Relaxed structures from a DFT study of SiH3(NiPr2) adsorbed on Mo(110), with half a layer of O in threefold hollows (2×1)

They can include metastable forms and reference structures, such as a clean host or a free molecule. Learned potentials proposed many of the starting structures, and made any amorphous part.

A slab (C6H17Mo64NO8Si), relaxed in r2SCAN+rVV10 with the first 32 atoms held:
97
Lattice="10.8912 0 0 -3.6304 10.2683 0 0 0 29" pbc="T T F"
Mo 0.908 1.284 5
Mo 3.63 1.284 5
Mo 6.353 1.284 5
Mo 9.076 1.284 5
Mo 0 3.851 5
Mo 2.723 3.851 5
Mo 5.446 3.851 5
Mo 8.168 3.851 5
Mo -0.908 6.418 5
Mo 1.815 6.418 5
Mo 4.538 6.418 5
Mo 7.261 6.418 5
Mo -1.815 8.985 5
Mo 0.908 8.985 5
Mo 3.63 8.985 5
Mo 6.353 8.985 5
Mo 0 0 7.223
Mo 2.723 0 7.223
Mo 5.446 0 7.223
Mo 8.168 0 7.223
Mo -0.908 2.567 7.223
Mo 1.815 2.567 7.223
Mo 4.538 2.567 7.223
Mo 7.261 2.567 7.223
Mo -1.815 5.134 7.223
Mo 0.908 5.134 7.223
Mo 3.63 5.134 7.223
Mo 6.353 5.134 7.223
Mo -2.723 7.701 7.223
Mo 0 7.701 7.223
Mo 2.723 7.701 7.223
Mo 5.446 7.701 7.223
Mo 3.61 1.299 9.43
Mo 9.059 1.296 9.43
Mo 2.703 3.865 9.43
Mo 8.156 3.864 9.434
Mo 1.797 6.433 9.426
Mo 7.253 6.426 9.44
Mo 0.891 9.009 9.424
Mo 6.331 9.001 9.425
Mo 0.898 1.292 9.488
Mo 6.35 1.291 9.481
Mo -0.016 3.869 9.493
Mo 5.439 3.857 9.482
Mo -0.903 6.431 9.479
Mo 4.535 6.424 9.481
Mo -1.822 8.996 9.479
Mo 3.624 8.992 9.484
Mo 5.331 0.078 11.628
Mo 10.78 0.074 11.638
Mo 4.416 2.643 11.627
Mo 9.869 2.65 11.637
Mo 3.505 5.221 11.628
Mo 2.617 7.779 11.627
Mo 8.057 7.799 11.605
Mo 1.827 2.535 11.7
Mo 7.268 2.525 11.686
Mo 0.919 5.105 11.696
Mo 6.347 5.102 11.68
Mo 8.949 5.165 11.711
Mo 0.012 7.664 11.682
Mo 5.462 7.67 11.694
Mo -0.893 10.238 11.698
Mo 4.557 10.234 11.699
O 1.295 0.908 12.819
O 6.744 0.9 12.812
O 0.406 3.475 12.827
O 5.842 3.464 12.81
O 4.942 6.042 12.815
O -0.445 6.073 12.85
O -1.412 8.609 12.806
O 4.026 8.61 12.817
H 8.067 5.101 13.424
H 5.112 4.435 14.885
Si 8.68 5.382 14.879
H -2.125 6.855 14.896
H 6.738 2.443 15.005
H 8.506 2.434 15.013
H -0.955 4.626 14.985
H 6.384 6.49 15.545
C 7.614 2.387 15.649
C 5.041 4.876 15.879
H 4.193 5.564 15.887
N 7.543 4.842 16.014
H 7.621 1.413 16.143
C 6.317 5.636 16.232
H 4.831 4.084 16.602
C 7.622 3.521 16.669
H -1.132 3.478 17.05
H 6.719 3.428 17.279
C 8.822 3.432 17.608
C 6.271 6.183 17.656
H 5.381 6.8 17.797
H 7.153 6.788 17.868
H 8.806 2.487 18.154
H 8.811 4.252 18.328
H 6.229 5.369 18.383

A slab (C6H17Mo64NO8Si), relaxed in r2SCAN+rVV10 with the first 32 atoms held:
97
Lattice="10.8912 0 0 -3.6304 10.2683 0 0 0 29" pbc="T T F"
Mo 0.908 1.284 5
Mo 3.63 1.284 5
Mo 6.353 1.284 5
Mo 9.076 1.284 5
Mo 0 3.851 5
Mo 2.723 3.851 5
Mo 5.446 3.851 5
Mo 8.168 3.851 5
Mo -0.908 6.418 5
Mo 1.815 6.418 5
Mo 4.538 6.418 5
Mo 7.261 6.418 5
Mo -1.815 8.985 5
Mo 0.908 8.985 5
Mo 3.63 8.985 5
Mo 6.353 8.985 5
Mo 0 0 7.223
Mo 2.723 0 7.223
Mo 5.446 0 7.223
Mo 8.168 0 7.223
Mo -0.908 2.567 7.223
Mo 1.815 2.567 7.223
Mo 4.538 2.567 7.223
Mo 7.261 2.567 7.223
Mo -1.815 5.134 7.223
Mo 0.908 5.134 7.223
Mo 3.63 5.134 7.223
Mo 6.353 5.134 7.223
Mo -2.723 7.701 7.223
Mo 0 7.701 7.223
Mo 2.723 7.701 7.223
Mo 5.446 7.701 7.223
Mo 3.613 1.296 9.43
Mo 9.055 1.299 9.43
Mo 2.71 3.864 9.435
Mo 8.148 3.865 9.429
Mo 1.807 6.425 9.44
Mo 7.241 6.433 9.426
Mo 0.886 9.001 9.424
Mo 6.335 9.008 9.425
Mo 0.904 1.29 9.481
Mo 6.344 1.292 9.488
Mo -0.007 3.856 9.482
Mo 5.429 3.869 9.494
Mo -0.912 6.425 9.479
Mo 4.541 6.43 9.481
Mo -1.823 8.992 9.483
Mo 3.623 8.995 9.479
Mo 5.334 0.076 11.638
Mo 10.777 0.077 11.628
Mo 4.423 2.649 11.637
Mo 9.862 2.643 11.628
Mo 8.949 5.22 11.624
Mo 2.61 7.8 11.606
Mo 8.062 7.78 11.627
Mo 1.822 2.526 11.687
Mo 7.272 2.535 11.701
Mo 0.901 5.101 11.677
Mo 6.364 5.104 11.696
Mo 3.503 5.169 11.717
Mo 0.015 7.672 11.69
Mo 5.458 7.665 11.684
Mo -0.889 10.234 11.699
Mo 4.552 10.239 11.698
O 1.298 0.9 12.812
O 6.74 0.909 12.82
O 0.396 3.463 12.81
O 5.85 3.477 12.828
O -0.507 6.041 12.809
O 4.998 6.072 12.85
O -1.419 8.61 12.817
O 4.033 8.61 12.808
H 2.597 5.153 13.443
H -0.381 4.694 14.823
Si 3.207 5.38 14.912
H 3.379 6.841 14.945
H 0.797 6.955 14.931
H 1.546 2.342 14.978
H 3.312 2.466 14.994
H 4.448 4.595 14.975
C 2.424 2.34 15.625
C -0.363 4.639 15.911
C 0.765 6.866 16.022
H 2.502 1.358 16.097
N 2.118 4.783 16.075
H -0.344 3.587 16.198
H -1.288 5.074 16.295
H -0.187 7.292 16.343
H 1.573 7.463 16.448
C 0.839 5.411 16.455
C 2.333 3.441 16.675
H 4.466 3.583 17.076
H 1.442 3.247 17.279
C 3.531 3.441 17.621
H 0.802 5.383 17.555
H 3.593 2.487 18.148
H 3.436 4.239 18.36

A slab (C6H17Mo64NO8Si), relaxed in r2SCAN+rVV10 with the first 32 atoms held:
97
Lattice="10.8912 0 0 -3.6304 10.2683 0 0 0 29" pbc="T T F"
Mo 0.908 1.284 5
Mo 3.63 1.284 5
Mo 6.353 1.284 5
Mo 9.076 1.284 5
Mo 0 3.851 5
Mo 2.723 3.851 5
Mo 5.446 3.851 5
Mo 8.168 3.851 5
Mo -0.908 6.418 5
Mo 1.815 6.418 5
Mo 4.538 6.418 5
Mo 7.261 6.418 5
Mo -1.815 8.985 5
Mo 0.908 8.985 5
Mo 3.63 8.985 5
Mo 6.353 8.985 5
Mo 0 0 7.223
Mo 2.723 0 7.223
Mo 5.446 0 7.223
Mo 8.168 0 7.223
Mo -0.908 2.567 7.223
Mo 1.815 2.567 7.223
Mo 4.538 2.567 7.223
Mo 7.261 2.567 7.223
Mo -1.815 5.134 7.223
Mo 0.908 5.134 7.223
Mo 3.63 5.134 7.223
Mo 6.353 5.134 7.223
Mo -2.723 7.701 7.223
Mo 0 7.701 7.223
Mo 2.723 7.701 7.223
Mo 5.446 7.701 7.223
Mo 3.613 1.296 9.43
Mo 9.055 1.299 9.43
Mo 2.71 3.864 9.435
Mo 8.148 3.865 9.43
Mo 1.807 6.425 9.44
Mo 7.242 6.433 9.427
Mo 0.886 9.001 9.425
Mo 6.336 9.009 9.425
Mo 0.904 1.29 9.481
Mo 6.344 1.292 9.488
Mo -0.007 3.857 9.482
Mo 5.43 3.869 9.493
Mo -0.911 6.424 9.481
Mo 4.543 6.431 9.48
Mo -1.822 8.992 9.484
Mo 3.624 8.995 9.479
Mo 5.334 0.074 11.638
Mo 10.777 0.077 11.629
Mo 4.423 2.649 11.637
Mo 9.861 2.643 11.627
Mo 8.95 5.221 11.628
Mo 2.611 7.799 11.606
Mo 8.062 7.778 11.627
Mo 1.822 2.524 11.687
Mo 7.272 2.535 11.701
Mo 0.901 5.101 11.679
Mo 6.364 5.104 11.697
Mo 3.502 5.165 11.712
Mo 0.015 7.67 11.694
Mo 5.457 7.663 11.684
Mo -0.889 10.233 11.699
Mo 4.552 10.238 11.698
O 1.298 0.899 12.812
O 6.74 0.908 12.819
O 0.396 3.463 12.811
O 5.85 3.475 12.828
O -0.504 6.042 12.815
O -1.42 8.609 12.817
O 4.032 8.609 12.807
O 4.997 6.072 12.851
H 2.611 5.094 13.424
H -0.382 4.417 14.883
Si 3.196 5.387 14.886
H 3.283 6.86 14.893
H 1.273 2.434 15.022
H 4.453 4.634 15.014
H 3.041 2.439 15.063
H 0.883 6.491 15.501
C 2.138 2.395 15.684
C -0.459 4.883 15.864
H -1.308 5.57 15.85
N 2.042 4.854 16.008
H 2.144 1.429 16.193
C 0.815 5.652 16.206
H -0.674 4.11 16.606
C 2.116 3.545 16.686
H 4.245 3.524 17.119
H 1.201 3.455 17.276
C 0.762 6.228 17.618
C 3.294 3.478 17.654
H -0.128 6.847 17.743
H 1.644 6.838 17.822
H 3.273 2.539 18.211
H 3.26 4.305 18.364
H 0.718 5.428 18.361

A slab (C6H17Mo64NO8Si), relaxed in r2SCAN+rVV10 with the first 32 atoms held:
97
Lattice="10.8912 0 0 -3.6304 10.2683 0 0 0 29" pbc="T T F"
Mo 0.908 1.284 5
Mo 3.63 1.284 5
Mo 6.353 1.284 5
Mo 9.076 1.284 5
Mo 0 3.851 5
Mo 2.723 3.851 5
Mo 5.446 3.851 5
Mo 8.168 3.851 5
Mo -0.908 6.418 5
Mo 1.815 6.418 5
Mo 4.538 6.418 5
Mo 7.261 6.418 5
Mo -1.815 8.985 5
Mo 0.908 8.985 5
Mo 3.63 8.985 5
Mo 6.353 8.985 5
Mo 0 0 7.223
Mo 2.723 0 7.223
Mo 5.446 0 7.223
Mo 8.168 0 7.223
Mo -0.908 2.567 7.223
Mo 1.815 2.567 7.223
Mo 4.538 2.567 7.223
Mo 7.261 2.567 7.223
Mo -1.815 5.134 7.223
Mo 0.908 5.134 7.223
Mo 3.63 5.134 7.223
Mo 6.353 5.134 7.223
Mo -2.723 7.701 7.223
Mo 0 7.701 7.223
Mo 2.723 7.701 7.223
Mo 5.446 7.701 7.223
Mo 3.619 1.299 9.436
Mo 9.058 1.298 9.43
Mo 2.713 3.859 9.438
Mo 8.15 3.865 9.426
Mo 1.792 6.436 9.423
Mo 7.244 6.44 9.427
Mo 0.89 8.998 9.43
Mo 6.333 9 9.429
Mo 0.902 1.289 9.482
Mo 6.337 1.302 9.494
Mo -0.003 3.858 9.481
Mo 5.449 3.861 9.483
Mo -0.915 6.426 9.485
Mo 4.531 6.428 9.477
Mo -1.819 8.992 9.481
Mo 3.622 8.993 9.487
Mo 5.334 0.083 11.637
Mo 10.774 0.075 11.627
Mo 9.862 2.656 11.629
Mo 3.518 5.237 11.597
Mo 8.971 5.21 11.63
Mo 2.612 7.78 11.636
Mo 8.056 7.781 11.632
Mo 1.81 2.539 11.681
Mo 7.276 2.537 11.695
Mo 4.422 2.613 11.71
Mo 0.92 5.106 11.691
Mo 6.368 5.095 11.683
Mo 0.019 7.669 11.7
Mo 5.462 7.673 11.695
Mo -0.901 10.229 11.687
Mo 4.552 10.236 11.699
O 1.3 0.895 12.809
O 6.763 0.908 12.828
O 0.407 3.477 12.819
O -0.512 6.045 12.819
O 4.943 6.042 12.805
O -1.419 8.607 12.815
O 4.021 8.607 12.82
O 5.914 3.495 12.852
H 3.413 2.887 13.353
H 4.746 1.241 14.689
H 3.271 5.759 14.732
Si 3.755 2.326 14.826
H 5.983 5.347 14.769
H 1.947 4.585 14.922
H 2.391 1.869 15.162
H 6.263 2.927 15.444
C 2.617 5.269 15.457
C 6.338 5.03 15.748
H 7.43 4.991 15.727
N 4.333 3.528 15.863
H 1.989 6.03 15.926
C 5.787 3.654 16.109
C 3.441 4.519 16.5
H 6.057 5.79 16.481
H 4.091 5.242 16.996
H 1.842 3.182 17.109
C 6.127 3.281 17.549
C 2.549 3.881 17.562
H 7.205 3.336 17.709
H 5.792 2.269 17.781
H 1.972 4.647 18.083
H 3.145 3.336 18.295
H 5.653 3.97 18.253

A slab (C6H17Mo64NO8Si), relaxed in r2SCAN+rVV10 with the first 32 atoms held:
97
Lattice="10.8912 0 0 -3.6304 10.2683 0 0 0 29" pbc="T T F"
Mo 0.908 1.284 5
Mo 3.63 1.284 5
Mo 6.353 1.284 5
Mo 9.076 1.284 5
Mo 0 3.851 5
Mo 2.723 3.851 5
Mo 5.446 3.851 5
Mo 8.168 3.851 5
Mo -0.908 6.418 5
Mo 1.815 6.418 5
Mo 4.538 6.418 5
Mo 7.261 6.418 5
Mo -1.815 8.985 5
Mo 0.908 8.985 5
Mo 3.63 8.985 5
Mo 6.353 8.985 5
Mo 0 0 7.223
Mo 2.723 0 7.223
Mo 5.446 0 7.223
Mo 8.168 0 7.223
Mo -0.908 2.567 7.223
Mo 1.815 2.567 7.223
Mo 4.538 2.567 7.223
Mo 7.261 2.567 7.223
Mo -1.815 5.134 7.223
Mo 0.908 5.134 7.223
Mo 3.63 5.134 7.223
Mo 6.353 5.134 7.223
Mo -2.723 7.701 7.223
Mo 0 7.701 7.223
Mo 2.723 7.701 7.223
Mo 5.446 7.701 7.223
Mo 3.611 1.303 9.433
Mo 9.054 1.304 9.415
Mo 8.145 3.851 9.394
Mo 7.249 6.428 9.409
Mo 0.903 8.995 9.445
Mo 6.34 9.015 9.41
Mo 0.906 1.294 9.483
Mo 6.341 1.294 9.484
Mo -0.013 3.849 9.463
Mo 2.693 3.868 9.465
Mo 5.422 3.864 9.501
Mo -0.901 6.418 9.477
Mo 1.815 6.418 9.477
Mo 4.534 6.452 9.477
Mo -1.823 8.995 9.473
Mo 3.641 9.007 9.465
Mo 5.322 0.096 11.643
Mo 10.787 0.07 11.626
Mo 9.859 2.651 11.595
Mo 8.945 5.188 11.592
Mo 8.055 7.811 11.599
Mo 7.276 2.508 11.686
Mo 1.806 2.553 11.702
Mo 4.451 2.639 11.671
Mo 6.407 5.083 11.675
Mo 3.574 5.154 11.719
Mo -0.039 7.68 11.697
Mo 5.469 7.668 11.656
Mo 2.6 7.766 11.746
Mo 4.545 10.215 11.665
Mo -0.908 10.261 11.69
Mo 0.882 5.135 11.804
O 1.29 0.917 12.809
O 6.777 0.895 12.822
O 0.339 3.398 12.833
O 5.877 3.455 12.833
O -0.688 6.069 12.813
O 5.165 6.081 12.846
O -1.434 8.647 12.814
H 1.434 8.704 12.824
O 4.181 8.637 12.859
H 3.29 4.793 13.505
H 1.166 5.372 13.686
Si 2.477 6.215 13.724
H 2.651 8.599 14.85
H 4.697 4.508 15.189
N 2.84 6.599 15.33
H 2.179 3.881 15.413
H 4.972 8.269 15.553
C 2.837 8.015 15.756
C 4.606 5.041 16.138
H 5.333 5.852 16.131
C 3.188 5.574 16.336
H 0.739 8.032 16.292
C 4.194 8.454 16.294
C 2.166 4.443 16.353
H 1.156 4.828 16.502
H 4.173 9.524 16.511
C 1.701 8.3 16.734
H 4.863 4.346 16.94
H 1.681 9.362 16.986
H 2.394 3.737 17.153
H 4.453 7.932 17.218
H 3.142 6.077 17.307
H 1.818 7.742 17.666

A slab (C6H17Mo64NO8Si), relaxed in r2SCAN+rVV10 with the first 32 atoms held:
97
Lattice="10.8912 0 0 -3.6304 10.2683 0 0 0 29" pbc="T T F"
Mo 0.908 1.284 5
Mo 3.63 1.284 5
Mo 6.353 1.284 5
Mo 9.076 1.284 5
Mo 0 3.851 5
Mo 2.723 3.851 5
Mo 5.446 3.851 5
Mo 8.168 3.851 5
Mo -0.908 6.418 5
Mo 1.815 6.418 5
Mo 4.538 6.418 5
Mo 7.261 6.418 5
Mo -1.815 8.985 5
Mo 0.908 8.985 5
Mo 3.63 8.985 5
Mo 6.353 8.985 5
Mo 0 0 7.223
Mo 2.723 0 7.223
Mo 5.446 0 7.223
Mo 8.168 0 7.223
Mo -0.908 2.567 7.223
Mo 1.815 2.567 7.223
Mo 4.538 2.567 7.223
Mo 7.261 2.567 7.223
Mo -1.815 5.134 7.223
Mo 0.908 5.134 7.223
Mo 3.63 5.134 7.223
Mo 6.353 5.134 7.223
Mo -2.723 7.701 7.223
Mo 0 7.701 7.223
Mo 2.723 7.701 7.223
Mo 5.446 7.701 7.223
Mo 3.615 1.301 9.434
Mo 9.063 1.299 9.434
Mo 2.703 3.87 9.436
Mo 8.15 3.867 9.411
Mo 1.804 6.441 9.436
Mo 7.247 6.431 9.43
Mo 0.885 9 9.423
Mo 6.332 9 9.433
Mo 0.904 1.294 9.488
Mo 6.35 1.288 9.485
Mo -0.004 3.854 9.476
Mo 5.44 3.859 9.481
Mo -0.914 6.425 9.478
Mo 4.536 6.421 9.49
Mo -1.824 8.993 9.482
Mo 3.628 8.994 9.485
Mo 5.339 0.061 11.638
Mo 10.78 0.068 11.639
Mo 4.419 2.671 11.633
Mo 9.855 2.695 11.592
Mo 8.985 5.213 11.624
Mo 2.591 7.814 11.632
Mo 8.047 7.79 11.633
Mo 1.83 2.542 11.699
Mo 7.298 2.528 11.689
Mo 0.889 5.101 11.7
Mo 6.37 5.103 11.682
Mo 3.534 5.181 11.662
Mo -0.007 7.682 11.687
Mo 5.462 7.658 11.693
Mo -0.892 10.246 11.692
Mo 4.544 10.216 11.693
O 1.311 0.909 12.818
O 6.746 0.903 12.813
O 5.869 3.462 12.807
H 2.279 6.031 12.779
O 4.981 6.026 12.825
O -0.512 6.062 12.83
O -1.42 8.627 12.815
O 4.059 8.603 12.828
O 0.452 3.416 13.072
H 9.73 0.304 14.105
H 8.158 2.784 14.454
Si 0.703 3.397 14.755
H 8.845 4.374 14.849
H 2.111 2.959 14.896
C 9.914 0.004 15.147
H 6.643 9.241 15.146
H 0.987 0.802 15.237
H 0.489 4.798 15.168
C 8.39 3.471 15.272
N -0.314 2.358 15.626
H 8.948 0.022 15.656
H 7.448 3.766 15.739
C 0.049 0.936 15.784
C 9.327 2.805 16.272
H 8.828 1.902 16.636
C 0.301 0.566 17.244
H -0.849 4.651 17.159
H -3.003 9.795 17.316
C -1.301 3.708 17.475
H 1.076 1.203 17.673
H 10.287 0.671 17.846
H 8.655 3.941 17.99
H -0.626 3.226 18.183

A slab (C6H17Mo64NO8Si), relaxed in r2SCAN+rVV10 with the first 32 atoms held:
97
Lattice="10.8912 0 0 -3.6304 10.2683 0 0 0 29" pbc="T T F"
Mo 0.908 1.284 5
Mo 3.63 1.284 5
Mo 6.353 1.284 5
Mo 9.076 1.284 5
Mo 0 3.851 5
Mo 2.723 3.851 5
Mo 5.446 3.851 5
Mo 8.168 3.851 5
Mo -0.908 6.418 5
Mo 1.815 6.418 5
Mo 4.538 6.418 5
Mo 7.261 6.418 5
Mo -1.815 8.985 5
Mo 0.908 8.985 5
Mo 3.63 8.985 5
Mo 6.353 8.985 5
Mo 0 0 7.223
Mo 2.723 0 7.223
Mo 5.446 0 7.223
Mo 8.168 0 7.223
Mo -0.908 2.567 7.223
Mo 1.815 2.567 7.223
Mo 4.538 2.567 7.223
Mo 7.261 2.567 7.223
Mo -1.815 5.134 7.223
Mo 0.908 5.134 7.223
Mo 3.63 5.134 7.223
Mo 6.353 5.134 7.223
Mo -2.723 7.701 7.223
Mo 0 7.701 7.223
Mo 2.723 7.701 7.223
Mo 5.446 7.701 7.223
Mo 3.609 1.299 9.435
Mo 9.053 1.299 9.42
Mo 2.708 3.865 9.434
Mo 8.152 3.869 9.434
Mo 1.796 6.434 9.415
Mo 7.241 6.435 9.436
Mo 0.894 8.998 9.432
Mo 6.342 9.009 9.432
Mo 0.906 1.294 9.483
Mo 6.346 1.291 9.482
Mo -0.004 3.855 9.484
Mo 5.441 3.863 9.488
Mo -0.911 6.424 9.483
Mo 4.536 6.423 9.476
Mo -1.818 8.988 9.489
Mo 3.624 8.992 9.478
Mo 5.325 0.086 11.636
Mo 10.762 0.121 11.628
Mo 4.428 2.638 11.636
Mo 9.88 2.632 11.632
Mo 8.955 5.238 11.637
Mo 3.499 5.257 11.588
Mo 2.632 7.78 11.63
Mo 8.072 7.753 11.649
Mo 1.827 2.517 11.704
Mo 7.274 2.546 11.687
Mo 0.943 5.095 11.698
Mo 6.366 5.109 11.706
Mo 0.018 7.671 11.685
Mo 5.419 7.661 11.691
Mo -0.89 10.229 11.698
Mo 4.534 10.249 11.684
H 6.815 8.655 12.715
O 1.333 0.902 12.831
O 6.753 0.926 12.811
O 0.386 3.47 12.815
O 5.845 3.47 12.82
O -0.486 6.032 12.811
O -1.375 8.594 12.822
O 4.035 8.632 12.83
O 5.001 5.982 13.074
H 8.192 4.565 14.282
Si 4.735 5.758 14.74
H 7.821 7.483 14.749
H 3.922 4.522 14.794
H 6.254 8.258 15.05
H 3.98 6.964 15.136
H 6.139 3.56 15.226
H 8.547 3.174 15.318
C 8.164 4.197 15.314
C 7.139 7.827 15.529
N 6.121 5.572 15.697
C 6.734 4.237 15.847
H 8.849 4.812 15.902
H 7.634 8.627 16.084
C 6.749 6.678 16.449
H 7.669 6.273 16.879
H 4.958 7.626 17.223
H 7.065 2.719 17.348
C 6.662 3.731 17.286
H 5.628 3.714 17.636
C 5.87 7.162 17.601
H 7.244 4.361 17.962
H 5.587 6.332 18.25
H 6.401 7.905 18.199

A slab (C6H17Mo64NO8Si), relaxed in rev-vdW-DF2 with the first 32 atoms held:
97
Lattice="10.9054 0 0 -3.6351 10.2817 0 0 0 29.0377" pbc="T T F"
Mo 0.909 1.286 5.007
Mo 3.635 1.286 5.007
Mo 6.361 1.286 5.007
Mo 9.088 1.286 5.007
Mo 0 3.856 5.007
Mo 2.727 3.856 5.007
Mo 5.453 3.856 5.007
Mo 8.179 3.856 5.007
Mo -0.909 6.426 5.007
Mo 1.817 6.426 5.007
Mo 4.544 6.426 5.007
Mo 7.27 6.426 5.007
Mo -1.817 8.997 5.007
Mo 0.909 8.997 5.007
Mo 3.635 8.997 5.007
Mo 6.361 8.997 5.007
Mo 0 0 7.232
Mo 2.727 0 7.232
Mo 5.453 0 7.232
Mo 8.179 0 7.232
Mo -0.909 2.57 7.232
Mo 1.817 2.57 7.232
Mo 4.544 2.57 7.232
Mo 7.27 2.57 7.232
Mo -1.817 5.141 7.232
Mo 0.909 5.141 7.232
Mo 3.635 5.141 7.232
Mo 6.361 5.141 7.232
Mo -2.727 7.711 7.232
Mo 0 7.711 7.232
Mo 2.727 7.711 7.232
Mo 5.453 7.711 7.232
Mo 3.613 1.302 9.441
Mo 9.069 1.298 9.441
Mo 2.704 3.87 9.44
Mo 8.165 3.871 9.445
Mo 1.798 6.442 9.438
Mo 0.89 9.022 9.434
Mo 6.339 9.014 9.436
Mo 0.898 1.293 9.5
Mo 6.357 1.293 9.492
Mo -0.016 3.874 9.504
Mo 5.445 3.862 9.494
Mo -0.906 6.438 9.49
Mo 4.539 6.433 9.494
Mo 7.261 6.434 9.45
Mo -1.825 9.008 9.491
Mo 3.627 9.003 9.496
Mo 5.335 0.084 11.644
Mo 4.419 2.653 11.642
Mo 3.506 5.232 11.645
Mo 2.617 7.798 11.641
Mo 8.065 7.811 11.622
Mo 10.79 0.082 11.653
Mo 1.822 2.544 11.711
Mo 7.269 2.536 11.695
Mo 9.88 2.658 11.651
Mo 0.912 5.117 11.706
Mo 6.345 5.112 11.689
Mo 8.954 5.179 11.729
Mo 0.005 7.682 11.691
Mo 5.462 7.685 11.706
Mo -0.902 10.258 11.708
Mo 4.555 10.254 11.709
O 1.302 0.912 12.844
O 6.756 0.905 12.835
O 5.853 3.473 12.836
O 4.948 6.052 12.84
O -1.412 8.623 12.831
O 4.036 8.624 12.841
O 0.409 3.482 12.851
O -0.44 6.088 12.872
H 8.124 5.064 13.48
Si 8.746 5.38 14.935
H -2.121 6.863 14.948
H 5.19 4.421 14.954
H -0.876 4.653 15.037
H 6.857 2.398 15.081
H 8.64 2.409 15.076
C 7.747 2.353 15.723
H 6.449 6.469 15.675
C 5.124 4.82 15.974
H 4.256 5.494 16.023
N 7.635 4.817 16.103
H 7.768 1.371 16.22
C 6.395 5.591 16.346
H 4.936 3.986 16.668
C 7.749 3.488 16.75
H -1.001 3.483 17.102
H 6.85 3.373 17.377
C 8.967 3.415 17.675
C 6.343 6.108 17.786
H 5.444 6.721 17.939
H 7.228 6.719 18.014
H 8.977 2.458 18.219
H 8.952 4.234 18.409
H 6.305 5.274 18.505

A slab (C6H17Mo64NO8Si), relaxed in vdW-DF2 with the first 32 atoms held:
97
Lattice="11.1831 0 0 -3.7277 10.5435 0 0 0 29.7772" pbc="T T F"
Mo 0.932 1.318 5.134
Mo 3.727 1.318 5.134
Mo 6.523 1.318 5.134
Mo 9.319 1.318 5.134
Mo 0 3.954 5.134
Mo 2.796 3.954 5.134
Mo 5.592 3.954 5.134
Mo 8.387 3.954 5.134
Mo -0.932 6.59 5.134
Mo 1.864 6.59 5.134
Mo 4.66 6.59 5.134
Mo 7.456 6.59 5.134
Mo -1.864 9.226 5.134
Mo 0.932 9.226 5.134
Mo 3.727 9.226 5.134
Mo 6.523 9.226 5.134
Mo 0 0 7.417
Mo 2.796 0 7.417
Mo 5.592 0 7.417
Mo 8.387 0 7.417
Mo -0.932 2.636 7.417
Mo 1.864 2.636 7.417
Mo 4.66 2.636 7.417
Mo 7.456 2.636 7.417
Mo -1.864 5.272 7.417
Mo 0.932 5.272 7.417
Mo 3.727 5.272 7.417
Mo 6.523 5.272 7.417
Mo -2.796 7.907 7.417
Mo 0 7.907 7.417
Mo 2.796 7.907 7.417
Mo 5.592 7.907 7.417
Mo 0.924 1.326 9.744
Mo 3.705 1.337 9.683
Mo 6.523 1.327 9.737
Mo 9.3 1.331 9.682
Mo -0.014 3.973 9.747
Mo 2.773 3.97 9.682
Mo 5.588 3.961 9.737
Mo 8.373 3.973 9.687
Mo -0.928 6.601 9.738
Mo 1.845 6.607 9.678
Mo 4.657 6.597 9.736
Mo 7.448 6.6 9.69
Mo -1.867 9.238 9.735
Mo 3.724 9.233 9.74
Mo 6.5 9.244 9.678
Mo 0.913 9.253 9.675
Mo 5.455 0.083 11.944
Mo 4.514 2.716 11.942
Mo 10.113 2.723 11.944
Mo 3.579 5.36 11.944
Mo 2.669 7.995 11.938
Mo 8.255 8.006 11.922
Mo 11.05 0.077 11.952
Mo 1.886 2.595 12.017
Mo 7.472 2.584 11.996
Mo 0.957 5.234 12.007
Mo 6.522 5.224 11.983
Mo 9.16 5.306 12.035
Mo 0.028 7.867 11.994
Mo 5.621 7.867 12.009
Mo -0.905 10.505 12.014
Mo 4.691 10.5 12.014
O 1.328 0.921 13.142
O 6.926 0.916 13.135
O 6.001 3.55 13.132
O 0.411 3.559 13.146
O 5.076 6.192 13.136
O -1.452 8.828 13.128
O 4.137 8.829 13.14
O -0.448 6.237 13.16
H 8.509 5.127 13.973
H 5.348 4.477 15.301
Si 8.925 5.495 15.437
H -2.256 6.968 15.433
H 7.106 2.436 15.491
H 8.875 2.477 15.6
H -0.947 4.859 15.633
H 6.552 6.541 16.08
C 7.949 2.412 16.183
C 5.226 4.878 16.307
H 4.358 5.542 16.308
N 7.761 4.905 16.555
H 7.951 1.442 16.688
C 6.48 5.67 16.742
H 5.013 4.051 16.991
C 7.862 3.559 17.214
H -1.19 3.603 17.725
H 6.936 3.423 17.777
C 9.027 3.509 18.227
C 6.354 6.196 18.189
H 5.449 6.8 18.293
H 7.215 6.814 18.452
H 9.02 2.556 18.762
H 6.29 5.373 18.905
H 8.94 4.317 18.957
